Relaxed crystal structures

CaGa2 (P6/mmm), relaxed in r2SCAN:
{"group": "P6/mmm", "cell": {"a": 4.243, "c": 4.391}, "sites": [["Ca", "1a", 0, 0, 0], ["Ga", "2d", "1/3", "2/3", 0.5]]}
